Relaxed structures: Fm-3m PbF2(111) on P63/mmc MnTe(0001)

2 cells of PbF2(111) on 2 of MnTe(0001), with [10-1] along [2-1-10]; the film is strained by −1.3% and −1.3% in the plane and +1.6% along its normal. The learned potential PET-MAD placed the film on the substrate, for up to three pairs of terminations. DFT then relaxed up to 6 Å on each side of the interface, with the rest of the substrate held and the rest of the film rigid, and the same atoms of each slab alone.

The interface (24 F, 14 Mn, 12 Pb and 14 Te atoms), relaxed in r2SCAN+rVV10:
64
Lattice="-2.0563 3.5617 0 -6.169 -3.5617 0 0 0 57.6" pbc="T T F"
Te -4.399 -2.536 6.769
Mn -4.526 -0.231 8.316
Mn -5.954 -3.433 8.766
Te -2.032 -1.171 9.972
Te -6.174 -1.188 10.494
Mn -4.019 0.064 11.911
Mn -0.094 -0.051 12.042
Te -4.113 -2.374 13.716
Te -2.056 1.187 13.716
Mn -4.113 0 15.359
Mn 0 0 15.359
Te -6.169 -1.187 17.002
Te -2.056 -1.187 17.002
Mn -4.113 0 18.644
Mn 0 0 18.644
Te -4.113 -2.374 20.287
Te -2.056 1.187 20.287
Mn -4.113 0 21.93
Mn 0 0 21.93
Te -6.169 -1.187 23.573
Te -2.056 -1.187 23.573
Mn -8.206 -0.023 25.249
Mn -4.182 0.093 25.285
Te -4.181 -2.207 26.887
Te -2.031 1.207 26.985
Mn -6.173 -3.537 28.717
Mn -4.239 0.823 28.675
F -3.538 2.427 29.741
Te -5.953 -0.85 30.201
F -3.313 0.238 32.273
Pb -5.386 1.24 32.595
Pb -1.297 1.291 32.81
F -3.084 2.606 33.611
F -5.545 -0.915 33.742
F -1.292 1.325 35.291
F -5.361 1.411 35.281
Pb -5.377 -0.979 36.188
Pb -3.333 2.549 36.23
F -7.441 0.184 37.096
F -3.328 0.184 37.096
F -5.382 -1.002 38.79
F -3.326 2.559 38.79
Pb -7.439 0.182 39.675
Pb -3.327 0.182 39.675
F -5.385 1.371 40.553
F -1.272 1.371 40.553
F -7.438 0.185 42.246
F -3.326 0.185 42.246
Pb -5.383 1.369 43.131
Pb -1.27 1.369 43.131
F -5.385 -1.003 44.009
F -3.328 2.558 44.009
F -5.382 1.372 45.703
F -1.269 1.372 45.703
Pb -5.386 -1.003 46.604
Pb -3.329 2.559 46.604
F -7.439 0.187 47.545
F -3.327 0.187 47.545
F -5.384 -1 49.089
F -3.327 2.562 49.089
Pb -7.445 0.182 50.045
Pb -3.332 0.182 50.045
F -5.386 1.375 50.773
F -1.273 1.375 50.773

The strained slab of Fm-3m PbF2(111) alone (24 F and 12 Pb atoms), relaxed in r2SCAN+rVV10:
36
Lattice="-2.0563 3.5617 0 -6.169 -3.5617 0 0 0 32" pbc="T T F"
F -7.448 0.198 6.67
F -3.337 0.199 6.672
Pb -5.394 1.385 7.392
Pb -1.282 1.386 7.39
F -5.393 -0.99 8.329
F -3.337 2.572 8.328
F -5.395 1.384 9.859
F -1.281 1.385 9.859
Pb -5.394 -0.99 10.807
Pb -3.34 2.572 10.807
F -7.452 0.197 11.695
F -3.339 0.197 11.695
F -5.393 -0.989 13.389
F -3.336 2.573 13.389
Pb -7.45 0.195 14.274
Pb -3.337 0.195 14.274
F -5.395 1.384 15.152
F -1.283 1.384 15.152
F -7.449 0.198 16.845
F -3.336 0.198 16.845
Pb -5.394 1.383 17.73
Pb -1.281 1.383 17.73
F -5.395 -0.99 18.608
F -3.339 2.572 18.608
F -5.393 1.386 20.302
F -1.28 1.386 20.302
Pb -5.396 -0.989 21.203
Pb -3.34 2.572 21.203
F -7.45 0.2 22.144
F -3.337 0.2 22.144
F -5.394 -0.986 23.688
F -3.338 2.575 23.688
Pb -7.456 0.196 24.644
Pb -3.343 0.196 24.644
F -5.396 1.388 25.372
F -1.284 1.388 25.372
